Relaxed point defects in Ca2SiO4 (Pnma)

Each is one defect in a periodic cell, named by the atoms that it adds and removes. Nearby atoms may have rearranged, and its site needn't be the most stable one. Unless it was free, the lattice is the bulk crystal's, which may come from another functional.

One O vacancy (Ca32O63Si16, charge +2), loosely relaxed in r2SCAN:
111
Lattice="0 -6.7476 -10.1515 0 6.7476 -10.1515 11.2065 -6.7476 0" pbc="T T T"
Ca 11.008 -6.617 -20.283
Ca 5.694 -3.368 -17.754
Ca 8.698 -5.121 -17.717
Ca 2.525 -1.954 -17.713
O 0.483 -1.685 -16.779
O 9.429 -7.113 -16.743
O 6.662 -5.083 -16.476
O 1.039 1.785 -16.424
O 6.057 -1.649 -16.25
O 3.74 -0.408 -16.278
O 3.846 -3.036 -16.218
Si 4.543 -1.674 -15.587
Ca 3.175 -5.074 -15.258
Ca 11.204 -10.125 -15.216
Ca 8.06 -1.671 -15.167
Ca 0.055 -0.004 -15.249
Ca 11.013 -3.419 -15.022
Si 6.704 -5.068 -14.849
O 7.423 -6.381 -14.174
O 5.185 -5.049 -14.192
O 7.463 -3.751 -14.206
O 10.179 -8.413 -14
O 4.583 -1.659 -13.968
O 10.751 -5.146 -13.659
O 1.832 -3.75 -13.685
O 1.859 0.403 -13.713
O 1.724 3.033 -13.684
Si 1.108 -5.074 -13.041
Si 1.077 1.67 -13.021
Ca 2.486 -1.65 -12.757
Ca 5.573 -6.744 -12.682
Ca 5.646 -3.35 -12.712
Ca 5.629 0.021 -12.709
Ca 8.72 -5.074 -12.596
Si 10.12 -8.405 -12.38
Si 10.116 -1.631 -12.276
O 9.416 -9.75 -11.736
O 9.345 -7.133 -11.693
O 9.409 -2.974 -11.657
O 0.434 -1.629 -11.713
O 9.339 -0.328 -11.634
O 0.411 5.181 -11.583
O 1.064 -5.095 -11.406
O 6.62 -5.066 -11.397
O 1.044 1.671 -11.399
O 6.639 1.706 -11.427
O 5.968 -8.429 -11.165
O 3.812 -2.961 -11.209
O 6.076 -1.668 -11.204
O 3.813 -0.35 -11.184
O 3.724 3.749 -11.163
O 3.706 -7.109 -11.091
Si 4.463 -8.442 -10.486
Si 4.568 -1.657 -10.543
Ca 3.233 -4.94 -10.302
Ca 0.019 -3.35 -10.323
Ca 8.013 -8.456 -10.184
Ca 11.128 -6.739 -10.16
Ca 3.153 1.666 -10.193
Ca 8.045 -1.72 -10.083
Ca 0.034 3.398 -10.148
Si 6.686 -5.079 -9.773
Si 6.687 1.686 -9.803
O 7.439 -10.503 -9.144
O 7.421 -6.399 -9.112
O 5.163 -5.057 -9.114
O 7.443 -3.775 -9.112
O 7.441 0.37 -9.146
O 5.18 1.688 -9.115
O 10.046 -8.533 -8.988
O 4.502 -8.458 -8.856
O 4.615 -1.68 -8.916
O 10.2 -1.632 -8.883
O 2.005 -3.815 -8.666
O 10.752 -5.045 -8.647
O 1.73 0.283 -8.612
O 1.844 2.912 -8.625
O 10.822 -11.569 -8.55
Si 1.047 1.631 -7.969
Ca 2.601 -1.645 -7.753
Ca 5.58 -6.745 -7.618
Ca 8.765 -5.082 -7.563
Si 0.807 -4.167 -7.645
Ca 5.633 -3.374 -7.594
Ca 5.63 0.005 -7.605
Si 10.059 -8.672 -7.384
Si 10.153 -1.682 -7.256
O 0.428 -2.545 -7.052
O 9.201 -9.809 -6.591
O 9.743 -7.277 -6.615
O 9.417 -3 -6.612
O 6.677 -5.069 -6.357
O 1.032 1.653 -6.341
O 3.768 -2.989 -6.12
O 6.026 -1.678 -6.081
O 3.761 -0.374 -6.124
Si 4.502 -1.682 -5.436
Ca 3.142 -5.036 -5.108
Ca 8.066 -1.669 -5.035
Ca 0.052 0.001 -5.015
Si 6.695 -5.041 -4.732
O 7.456 -6.352 -4.083
O 5.175 -5.055 -4.082
O 7.418 -3.723 -4.065
O 10.177 -8.377 -3.756
O 4.508 -1.674 -3.81
O 10.794 -5.089 -3.552
O 1.852 0.368 -3.555
Ca 8.719 -5.029 -2.53
Ca 5.564 -3.366 -2.547
Ca 2.422 -1.684 -2.545

One O vacancy (Ca32O63Si16, charge +1, atomic moments summing to 0.2 μB), loosely relaxed in r2SCAN:
111
Lattice="0 -6.7476 -10.1515 0 6.7476 -10.1515 11.2065 -6.7476 0" pbc="T T T"
Ca 11.183 -6.667 -20.185
Ca 5.658 -3.367 -17.763
Ca 2.484 -1.802 -17.817
Ca 8.691 -5.119 -17.726
O 0.453 -1.712 -16.76
O 9.414 -7.118 -16.74
O 6.657 -5.073 -16.48
O 1.027 1.825 -16.408
O 3.811 -3.015 -16.254
O 6.042 -1.657 -16.251
O 3.744 -0.391 -16.258
Si 4.522 -1.682 -15.594
Ca 3.167 -5.056 -15.275
Ca 0.058 0.002 -15.268
Ca 8.042 -1.677 -15.172
Ca 11.021 -3.404 -15.011
Si 6.704 -5.062 -14.854
O 7.442 -6.371 -14.191
O 5.183 -5.061 -14.203
O 7.448 -3.743 -14.199
O 10.177 -8.401 -13.996
O 4.566 -1.687 -13.97
O 10.758 -5.14 -13.659
O 1.826 -3.748 -13.702
O 1.86 0.397 -13.712
O 1.74 3.031 -13.682
Si 1.104 -5.072 -13.051
Si 1.085 1.67 -13.022
Ca 5.609 -6.76 -12.697
Ca 5.609 -3.381 -12.694
Ca 2.478 -1.668 -12.744
Ca 5.616 -0.002 -12.707
Ca 8.729 -5.057 -12.598
Si 10.115 -8.396 -12.375
Si 10.122 -1.619 -12.271
O 9.406 -9.74 -11.739
O 9.343 -7.121 -11.69
O 9.415 -2.969 -11.655
O 0.428 -1.622 -11.71
O 9.368 -0.322 -11.606
O 0.428 5.163 -11.626
O 1.059 -5.082 -11.423
O 6.648 -5.072 -11.4
O 1.052 1.673 -11.399
O 6.629 1.682 -11.426
O 6.019 -8.462 -11.204
O 3.811 -7.106 -11.179
O 3.792 -3.001 -11.176
O 6.061 -1.694 -11.202
O 3.803 -0.374 -11.177
O 3.75 3.747 -11.168
Si 4.512 -8.441 -10.516
Si 4.552 -1.688 -10.535
Ca 0.019 -3.356 -10.324
Ca 8.019 -8.461 -10.172
Ca 11.125 -6.729 -10.156
Ca 3.166 -5.057 -10.203
Ca 3.15 1.671 -10.192
Ca 8.057 -1.708 -10.091
Ca 0.077 3.438 -10.137
Si 6.696 -5.079 -9.775
Si 6.673 1.677 -9.801
O 7.429 -10.513 -9.15
O 7.428 -6.399 -9.111
O 5.174 -5.054 -9.122
O 7.451 -3.774 -9.113
O 7.418 0.361 -9.138
O 5.166 1.681 -9.117
O 10.047 -8.52 -8.98
O 4.583 -8.455 -8.891
O 4.612 -1.683 -8.907
O 10.14 -1.668 -8.87
O 1.96 -3.717 -8.679
O 10.76 -5.025 -8.648
O 1.731 0.293 -8.615
O 1.866 2.92 -8.606
O 10.79 -11.53 -8.538
Si 1.056 1.646 -7.967
Ca 2.592 -1.631 -7.747
Ca 5.563 -6.741 -7.621
Ca 8.768 -5.079 -7.568
Si 0.797 -4.155 -7.649
Ca 5.638 -3.378 -7.603
Ca 5.628 0.004 -7.604
Si 10.052 -8.664 -7.375
Si 10.129 -1.699 -7.247
O 0.416 -2.518 -7.018
O 9.183 -9.8 -6.59
O 9.724 -7.266 -6.614
O 9.387 -3.01 -6.587
O 6.682 -5.075 -6.35
O 1.023 1.642 -6.339
O 3.773 -2.992 -6.126
O 6.032 -1.68 -6.087
O 3.766 -0.373 -6.119
Si 4.508 -1.685 -5.443
Ca 3.141 -5.042 -5.122
Ca 11.202 -3.376 -5.067
Ca 8.065 -1.676 -5.026
Ca 0.04 0.002 -5.015
Si 6.699 -5.054 -4.725
O 7.457 -6.363 -4.07
O 5.175 -5.073 -4.082
O 7.419 -3.737 -4.056
O 10.151 -8.365 -3.758
O 4.524 -1.687 -3.82
O 10.786 -5.087 -3.559
O 1.846 0.37 -3.569
Ca 5.566 -3.384 -2.555
Ca 8.733 -5.049 -2.498
Ca 2.445 -1.67 -2.536

One Ca vacancy (Ca31O64Si16, charge -2), loosely relaxed in r2SCAN:
111
Lattice="0 -6.7476 -10.1515 0 6.7476 -10.1515 11.2065 -6.7476 0" pbc="T T T"
Ca 8.795 -5.112 -17.759
Ca 5.635 -3.364 -17.764
Ca 2.437 -1.651 -17.826
O 0.404 -1.701 -16.756
O 9.343 -7.157 -16.698
O 6.649 -5.066 -16.482
O 1.065 1.708 -16.451
O 3.818 -3.011 -16.271
O 6.054 -1.677 -16.261
O 3.787 -0.393 -16.216
Si 4.542 -1.704 -15.587
Ca 3.153 -5.054 -15.323
Ca 8.079 -1.68 -15.173
Ca 0.002 -0.001 -15.245
Si 6.69 -5.061 -14.857
O 7.424 -6.374 -14.189
O 5.168 -5.063 -14.202
O 7.425 -3.749 -14.196
O 4.593 -1.717 -13.961
O 10.177 -8.433 -13.93
O 1.848 -3.717 -13.837
O 10.779 -5.069 -13.717
O 1.819 0.356 -13.703
O 1.845 2.989 -13.717
Si 1.143 -5.019 -13.085
Si 1.091 1.686 -13.052
Ca 5.599 -6.751 -12.691
Ca 5.611 -3.39 -12.662
Ca 2.45 -1.722 -12.722
Ca 5.656 -0.023 -12.695
Ca 8.772 -5.044 -12.621
Si 10.096 -1.668 -12.363
Si 10.133 -8.453 -12.304
O 9.157 -0.443 -11.856
O 0.407 5.083 -11.781
O 9.361 -9.757 -11.667
O 9.389 -7.131 -11.654
O 9.41 -3.023 -11.678
O 0.434 -1.72 -11.636
O 1.211 -4.898 -11.499
O 6.659 -5.082 -11.413
O 1.052 1.697 -11.428
O 6.624 1.69 -11.412
O 6.054 -8.453 -11.189
O 3.817 -7.127 -11.187
O 3.797 -2.997 -11.178
O 6.048 -1.691 -11.167
O 3.799 -0.366 -11.191
O 3.783 3.746 -11.173
Si 4.537 -8.441 -10.522
Si 4.528 -1.683 -10.523
Ca 11.164 -10.304 -10.158
Ca 3.078 -5.112 -10.174
Ca 0.002 -0.001 -10.155
Ca 3.136 1.689 -10.211
Ca 0.047 3.553 -10.151
Ca 8.074 -8.439 -10.098
Ca 8.132 -1.638 -10.135
Si 6.681 -5.067 -9.786
Si 6.673 1.691 -9.788
O 7.427 -10.495 -9.137
O 7.411 -6.384 -9.118
O 5.161 -5.06 -9.143
O 7.414 -3.753 -9.131
O 7.393 0.376 -9.123
O 5.157 1.704 -9.12
O 4.586 -8.44 -8.898
O 10.158 -8.447 -8.882
O 4.551 -1.668 -8.896
O 9.999 -1.852 -8.812
O 10.776 -5.03 -8.675
O 1.821 0.381 -8.656
O 1.801 -3.727 -8.632
O 1.849 3.007 -8.642
O 10.803 -11.834 -8.529
O 2.054 -6.307 -8.453
Si 1.077 1.703 -8.006
Si 1.114 -5.083 -7.947
Ca 2.437 -1.706 -7.689
Ca 5.554 -6.726 -7.614
Ca 8.76 -5.029 -7.587
Ca 5.599 -3.36 -7.647
Ca 5.611 0.001 -7.618
Si 10.119 -8.437 -7.258
Si 10.068 -1.731 -7.225
O 9.365 -9.74 -6.594
O 9.392 -7.106 -6.607
O 0.431 -1.682 -6.593
O 9.362 -3.034 -6.474
O 1.033 1.683 -6.38
O 6.618 -5.034 -6.348
O 3.785 -3.002 -6.114
O 6.041 -1.687 -6.107
O 3.786 -0.377 -6.121
Si 4.52 -1.689 -5.452
Ca 3.132 -5.07 -5.137
Ca 0.002 -3.375 -5.079
Ca 0.001 -0.002 -5.063
Ca 0.002 3.372 -5.079
Ca 8.057 -1.696 -4.987
Si 6.668 -5.047 -4.723
O 7.423 -6.358 -4.093
O 5.155 -5.074 -4.048
O 7.391 -3.739 -4.039
O 10.144 -8.459 -3.859
O 4.561 -1.684 -3.827
O 10.806 -5.049 -3.554
O 1.867 0.407 -3.611
Ca 2.414 -1.638 -2.551
Ca 8.773 -5.1 -2.484
Ca 5.575 -3.386 -2.545

One Ca vacancy (Ca31O64Si16, charge -1, atomic moments summing to 0.9 μB), relaxed in r2SCAN:
111
Lattice="0 -6.7476 -10.1515 0 6.7476 -10.1515 11.2065 -6.7476 0" pbc="T T T"
Ca 5.624 -3.364 -17.77
Ca 2.446 -1.689 -17.812
Ca 8.76 -5.116 -17.737
O 0.411 -1.694 -16.756
O 9.354 -7.147 -16.702
O 6.649 -5.063 -16.486
O 1.073 1.699 -16.452
O 3.806 -3.003 -16.272
O 6.045 -1.676 -16.264
O 3.78 -0.382 -16.228
Si 4.533 -1.694 -15.59
Ca 3.155 -5.054 -15.317
Ca 8.067 -1.685 -15.199
Ca 0.001 -0.008 -15.229
Si 6.69 -5.058 -14.86
O 7.428 -6.37 -14.194
O 5.17 -5.062 -14.203
O 7.429 -3.745 -14.201
O 4.582 -1.706 -13.966
O 10.174 -8.432 -13.934
O 1.844 -3.723 -13.828
O 10.772 -5.061 -13.715
O 1.818 0.374 -13.692
O 1.826 3.01 -13.703
Si 1.135 -5.026 -13.086
Si 1.08 1.698 -13.043
Ca 5.61 -6.753 -12.693
Ca 5.611 -3.384 -12.672
Ca 2.453 -1.716 -12.727
Ca 5.643 -0.02 -12.692
Ca 8.761 -5.067 -12.631
Si 10.089 -1.674 -12.376
Si 10.131 -8.448 -12.309
O 9.192 -0.433 -11.829
O 0.397 5.094 -11.775
O 9.365 -9.755 -11.669
O 9.388 -7.13 -11.655
O 9.411 -3.014 -11.689
O 0.433 -1.719 -11.641
O 1.201 -4.914 -11.495
O 6.658 -5.076 -11.415
O 1.036 1.714 -11.419
O 6.639 1.685 -11.413
O 6.052 -8.452 -11.183
O 3.815 -7.123 -11.191
O 3.796 -2.999 -11.179
O 6.053 -1.69 -11.166
O 3.798 -0.37 -11.189
O 3.779 3.751 -11.177
Si 4.534 -8.439 -10.521
Si 4.531 -1.685 -10.521
Ca 11.169 -10.286 -10.195
Ca 3.1 -5.101 -10.22
Ca 0.001 -0.001 -10.155
Ca 3.138 1.688 -10.216
Ca 8.072 -8.437 -10.094
Ca 8.111 -1.649 -10.093
Ca 0.043 3.536 -10.117
Si 6.679 -5.064 -9.788
Si 6.676 1.689 -9.788
O 7.431 -10.501 -9.131
O 7.412 -6.38 -9.12
O 5.157 -5.059 -9.143
O 7.413 -3.751 -9.13
O 7.395 0.373 -9.118
O 5.158 1.702 -9.126
O 10.175 -8.465 -8.891
O 4.571 -8.435 -8.896
O 4.551 -1.674 -8.894
O 10.01 -1.835 -8.815
O 10.776 -5.032 -8.669
O 1.822 0.38 -8.655
O 1.799 -3.736 -8.62
O 1.846 3.004 -8.64
O 10.813 -11.847 -8.536
O 2.016 -6.319 -8.483
Si 1.078 1.698 -8.001
Si 1.122 -5.076 -7.933
Ca 2.449 -1.681 -7.678
Ca 5.568 -6.729 -7.617
Ca 8.758 -5.034 -7.582
Ca 5.6 -3.365 -7.637
Ca 5.6 0.002 -7.616
Si 10.13 -8.449 -7.267
Si 10.074 -1.725 -7.225
O 9.385 -9.762 -6.608
O 9.392 -7.126 -6.618
O 0.438 -1.689 -6.594
O 9.365 -3.027 -6.482
O 1.035 1.682 -6.376
O 6.628 -5.043 -6.343
O 3.781 -3.005 -6.109
O 6.039 -1.688 -6.106
O 3.782 -0.38 -6.115
Si 4.52 -1.692 -5.449
Ca 3.144 -5.066 -5.109
Ca 0.002 -3.376 -5.079
Ca 0.001 0.005 -5.08
Ca 0.001 3.372 -5.08
Ca 8.055 -1.696 -4.993
Si 6.678 -5.055 -4.719
O 7.43 -6.369 -4.082
O 5.165 -5.074 -4.045
O 7.403 -3.746 -4.038
O 10.138 -8.451 -3.858
O 4.561 -1.687 -3.823
O 10.799 -5.056 -3.553
O 1.857 0.397 -3.608
Ca 2.449 -1.635 -2.571
Ca 8.764 -5.065 -2.497
Ca 5.586 -3.386 -2.539

One Si vacancy (Ca32O64Si15, charge -4), loosely relaxed in r2SCAN:
111
Lattice="0 -6.7476 -10.1515 0 6.7476 -10.1515 11.2065 -6.7476 0" pbc="T T T"
O 7.296 -3.723 -19.255
Ca 8.868 -5.061 -17.907
Ca 2.438 -1.623 -17.86
Ca 5.594 -3.375 -17.734
O 9.369 -7.14 -16.774
O 0.415 -1.75 -16.727
O 6.641 -5.063 -16.483
O 3.818 -3.031 -16.215
O 6.055 -1.688 -16.226
O 3.805 -0.39 -16.245
O 1.037 1.689 -16.213
Si 4.527 -1.699 -15.578
Ca 3.143 -5.062 -15.28
Ca 0.063 0.049 -15.283
Ca 11.168 -10.108 -15.181
Ca 8.078 -1.692 -15.163
Si 6.701 -5.062 -14.868
O 7.441 -6.372 -14.202
O 5.185 -5.062 -14.197
O 7.441 -3.751 -14.203
O 10.121 -8.379 -13.961
O 4.57 -1.694 -13.953
O 1.818 -3.747 -13.763
O 10.803 -5.061 -13.637
O 1.878 0.359 -13.618
O 1.877 3.016 -13.618
Si 1.101 -5.061 -13.063
Si 1.122 1.687 -13.013
Ca 5.631 -6.74 -12.675
Ca 5.631 -3.385 -12.674
Ca 2.464 -1.73 -12.662
Ca 5.601 0.004 -12.696
Ca 8.782 -5.062 -12.638
Si 10.092 -8.373 -12.335
Si 10.091 -1.749 -12.335
O 9.273 -9.632 -11.715
O 0.404 -1.678 -11.716
O 9.273 -0.489 -11.715
O 0.403 5.051 -11.717
O 9.403 -7.049 -11.633
O 9.403 -3.074 -11.633
O 1.122 -5.061 -11.47
O 6.677 -5.063 -11.389
O 1.078 1.687 -11.375
O 6.568 1.687 -11.372
O 6.098 -8.455 -11.206
O 3.906 -7.111 -11.245
O 3.904 -3.012 -11.245
O 6.098 -1.668 -11.207
O 3.814 -0.389 -11.139
O 3.815 3.76 -11.138
Si 4.581 -8.41 -10.519
Si 4.581 -1.714 -10.519
Ca 3.138 1.686 -10.19
Ca 8.078 -8.468 -10.073
Ca 0.036 -6.706 -10.095
Ca 0.036 -3.417 -10.095
Ca 8.077 -1.654 -10.074
Ca 0.066 -0.048 -10.136
Ca 0.068 3.424 -10.134
Ca 2.963 -5.064 -9.957
Si 6.682 -5.062 -9.764
Si 6.602 1.687 -9.745
O 9.91 -11.809 -9.622
O 1.939 -6.862 -9.094
O 7.426 -6.375 -9.103
O 5.178 -5.062 -9.09
O 7.425 -3.749 -9.104
O 1.939 -3.266 -9.09
O 7.295 0.349 -9.104
O 5.087 1.686 -9.066
O 4.685 -8.427 -8.898
O 10.118 -8.357 -8.855
O 10.116 -1.765 -8.855
O 4.684 -1.697 -8.898
O 10.781 -5.062 -8.642
O 1.839 0.385 -8.615
O 1.84 2.986 -8.615
Si 1.084 1.686 -7.963
Ca 2.438 -1.754 -7.708
Ca 5.6 -6.745 -7.59
Ca 8.761 -5.062 -7.571
Ca 5.601 -3.381 -7.59
Ca 5.593 -0.002 -7.584
Si 10.114 -8.405 -7.236
Si 10.113 -1.719 -7.237
O 9.371 -9.731 -6.621
O 9.358 -3.023 -6.55
O 0.416 -1.626 -6.575
O 9.359 -7.1 -6.55
O 6.698 -5.062 -6.303
O 1.008 1.685 -6.336
O 3.805 -2.986 -6.094
O 6.054 -1.688 -6.075
O 3.816 -0.345 -6.064
Si 4.526 -1.677 -5.427
Ca 3.051 -5.061 -5.2
Ca 0.062 -3.424 -5.13
Ca 11.168 -6.762 -5.027
Ca 8.078 -1.682 -5.012
Si 6.727 -5.061 -4.668
O 5.188 -5.06 -4.054
O 7.445 -6.382 -4.01
O 7.445 -3.739 -4.01
O 10.121 -8.491 -3.81
O 4.568 -1.682 -3.802
O 1.819 0.372 -3.611
O 10.76 -5.061 -3.519
Ca 5.6 -3.378 -2.544
Ca 2.464 -1.643 -2.506
Ca 8.836 -5.06 -2.157

One Si vacancy (Ca32O64Si15, charge -3, atomic moments summing to 0.8 μB), loosely relaxed in r2SCAN:
111
Lattice="0 -6.7476 -10.1515 0 6.7476 -10.1515 11.2065 -6.7476 0" pbc="T T T"
O 7.301 -3.724 -19.258
Ca 8.857 -5.06 -17.886
Ca 2.454 -1.667 -17.816
Ca 5.601 -3.378 -17.734
O 9.374 -7.139 -16.771
O 0.423 -1.741 -16.734
O 6.639 -5.061 -16.477
O 1.039 1.697 -16.281
O 3.812 -3.026 -16.219
O 6.057 -1.692 -16.225
O 3.806 -0.392 -16.245
Si 4.532 -1.699 -15.575
Ca 3.142 -5.061 -15.277
Ca 0.061 0.07 -15.301
Ca 11.174 -10.109 -15.182
Ca 8.08 -1.694 -15.158
Si 6.693 -5.06 -14.86
O 7.432 -6.371 -14.195
O 5.175 -5.064 -14.19
O 7.424 -3.747 -14.19
O 10.149 -8.378 -13.958
O 4.568 -1.698 -13.95
O 1.826 -3.744 -13.754
O 10.793 -5.06 -13.652
O 1.864 0.362 -13.64
O 1.866 3.015 -13.636
Si 1.108 -5.059 -13.059
Si 1.111 1.689 -13.027
Ca 5.626 -6.746 -12.674
Ca 5.608 -3.388 -12.665
Ca 2.458 -1.704 -12.698
Ca 5.604 0.004 -12.698
Ca 8.777 -5.06 -12.642
Si 10.112 -8.378 -12.331
Si 10.104 -1.744 -12.333
O 9.305 -9.645 -11.706
O 0.421 -1.679 -11.689
O 9.294 -0.477 -11.71
O 0.415 5.054 -11.699
O 9.408 -7.057 -11.638
O 9.405 -3.065 -11.637
O 1.134 -5.058 -11.46
O 6.664 -5.063 -11.391
O 1.071 1.687 -11.39
O 6.574 1.685 -11.377
O 6.086 -8.451 -11.196
O 3.872 -7.124 -11.223
O 3.843 -2.997 -11.201
O 6.072 -1.679 -11.192
O 3.8 -0.378 -11.148
O 3.809 3.752 -11.149
Si 4.571 -8.427 -10.515
Si 4.559 -1.694 -10.51
Ca 3.136 1.689 -10.198
Ca 8.081 -8.468 -10.079
Ca 0.008 -6.702 -10.103
Ca 3.052 -5.102 -10.068
Ca 0.005 -3.43 -10.108
Ca 8.077 -1.656 -10.082
Ca 0.037 -0.021 -10.144
Ca 0.046 3.406 -10.142
Si 6.69 -5.063 -9.766
Si 6.605 1.687 -9.75
O 9.931 -11.805 -9.596
O 7.432 -6.376 -9.106
O 5.182 -5.064 -9.093
O 7.426 -3.747 -9.106
O 7.3 0.349 -9.107
O 5.09 1.685 -9.073
O 1.968 -6.779 -9.043
O 1.979 -3.387 -9.003
O 4.648 -8.435 -8.892
O 10.142 -8.374 -8.861
O 10.129 -1.753 -8.86
O 4.628 -1.688 -8.886
O 10.778 -5.06 -8.637
O 1.833 0.379 -8.617
O 1.836 2.987 -8.617
Si 1.081 1.686 -7.962
Ca 5.61 -6.751 -7.589
Ca 8.758 -5.059 -7.564
Ca 5.609 -3.377 -7.591
Ca 2.457 -1.69 -7.645
Ca 5.604 0.002 -7.583
Si 10.118 -8.406 -7.24
Si 10.116 -1.715 -7.24
O 9.377 -9.729 -6.619
O 9.366 -7.102 -6.556
O 9.366 -3.019 -6.553
O 0.425 -1.632 -6.583
O 6.69 -5.062 -6.309
O 1.016 1.684 -6.336
O 3.803 -2.981 -6.097
O 6.057 -1.686 -6.077
O 3.811 -0.352 -6.071
Si 4.534 -1.678 -5.425
Ca 3.046 -5.061 -5.203
Ca 0.057 -3.435 -5.137
Ca 11.169 -6.758 -5.027
Ca 8.083 -1.68 -5.006
Si 6.722 -5.06 -4.674
O 5.183 -5.061 -4.057
O 7.443 -6.381 -4.014
O 7.443 -3.74 -4.014
O 10.14 -8.487 -3.808
O 4.569 -1.679 -3.802
O 1.824 0.373 -3.603
O 10.768 -5.059 -3.513
Ca 5.604 -3.38 -2.546
Ca 2.46 -1.666 -2.537
Ca 8.822 -5.06 -2.196

One interstitial O atom (Ca32O65Si16, charge -2), loosely relaxed in r2SCAN:
113
Lattice="0 -6.7476 -10.1515 0 6.7476 -10.1515 11.2065 -6.7476 0" pbc="T T T"
Ca 8.789 -5.064 -17.785
Ca 2.438 -1.71 -17.837
Ca 5.656 -3.391 -17.735
O 9.38 -7.127 -16.767
O 0.41 -1.722 -16.756
O 6.818 -5.063 -16.559
O 1.02 1.68 -16.517
O 3.786 -2.992 -16.301
O 6.026 -1.659 -16.251
O 3.757 -0.367 -16.282
Si 4.497 -1.681 -15.615
Ca 11.184 -6.768 -15.252
Ca 3.153 -5.046 -15.251
Ca 11.167 -3.375 -15.252
Ca 8.054 -1.701 -15.185
Si 6.798 -5.056 -14.924
O 5.254 -5.035 -14.441
O 7.471 -6.379 -14.23
O 7.52 -3.752 -14.25
O 10.119 -8.406 -13.955
O 4.502 -1.672 -13.991
O 1.746 -3.613 -13.854
O 10.731 -5.072 -13.728
O 1.789 0.374 -13.742
O 1.783 2.988 -13.746
Si 1.042 1.68 -13.076
Si 1.519 -5.057 -12.997
Ca 2.407 -1.671 -12.756
Ca 5.164 -6.581 -12.71
Ca 5.16 -3.528 -12.689
Ca 5.655 -0.028 -12.718
Ca 8.664 -5.064 -12.641
O 3.314 -5.034 -12.611
Si 10.09 -8.413 -12.333
Si 10.092 -1.72 -12.332
O 9.347 -9.722 -11.675
O 9.362 -7.101 -11.656
O 9.361 -3.031 -11.656
O 0.402 -1.655 -11.678
O 9.348 -0.41 -11.676
O 0.403 5.018 -11.675
O 1.02 1.685 -11.45
O 0.994 -5.061 -11.414
O 6.535 -5.058 -11.442
O 6.659 1.69 -11.437
O 5.984 -8.359 -11.227
O 5.978 -1.755 -11.225
O 3.86 -0.237 -11.197
O 3.855 3.629 -11.205
O 3.594 -7.297 -11.057
O 3.582 -2.805 -11.038
Si 4.503 -8.522 -10.51
Si 4.5 -1.583 -10.503
Ca 3.113 -5.056 -10.331
Ca 11.18 -6.743 -10.163
Ca 0.019 -3.378 -10.197
Ca 11.167 -3.387 -10.16
Ca 8.012 -1.708 -10.153
Ca 3.151 1.693 -10.194
Ca 8.013 -8.411 -10.15
Si 6.626 -5.057 -9.824
Si 6.691 1.69 -9.814
O 7.435 -10.486 -9.166
O 7.381 -6.365 -9.159
O 7.386 -3.753 -9.16
O 7.431 0.369 -9.166
O 5.121 -5.056 -9.137
O 5.189 1.693 -9.113
O 4.602 -8.53 -8.882
O 10.147 -8.424 -8.897
O 10.14 -1.699 -8.896
O 4.608 -1.579 -8.876
O 10.782 -11.814 -8.682
O 1.793 0.367 -8.676
O 1.787 2.999 -8.676
O 1.809 -6.393 -8.63
O 10.743 -5.066 -8.645
O 1.809 -3.74 -8.629
Si 1.085 -5.067 -7.996
Si 1.064 1.681 -7.997
Ca 5.56 -6.752 -7.651
Ca 5.572 -3.359 -7.651
Ca 2.442 -1.673 -7.686
Ca 8.711 -5.065 -7.589
Ca 5.649 0.029 -7.58
Si 10.111 -8.417 -7.269
Si 10.104 -1.708 -7.268
O 9.379 -9.744 -6.623
O 9.341 -7.119 -6.621
O 9.332 -3.005 -6.621
O 0.417 -1.67 -6.603
O 6.624 -5.06 -6.365
O 1.039 1.681 -6.383
O 3.758 -3.004 -6.133
O 6.023 -1.708 -6.1
O 3.784 -0.372 -6.142
Si 4.494 -1.688 -5.465
Ca 3.133 -5.06 -5.126
Ca 11.179 -6.706 -5.016
Ca 11.154 -3.438 -5.018
Ca 8.046 -1.665 -5.032
Si 6.695 -5.058 -4.736
O 7.448 -6.368 -4.088
O 5.181 -5.054 -4.068
O 7.454 -3.751 -4.092
O 10.126 -8.471 -3.803
O 4.504 -1.701 -3.841
O 1.77 0.242 -3.686
O 10.88 -5.076 -3.522
Ca 5.666 -3.336 -2.567
Ca 2.41 -1.72 -2.601
Ca 8.871 -5.069 -2.546
Ca 0.025 -0.004 -0.049
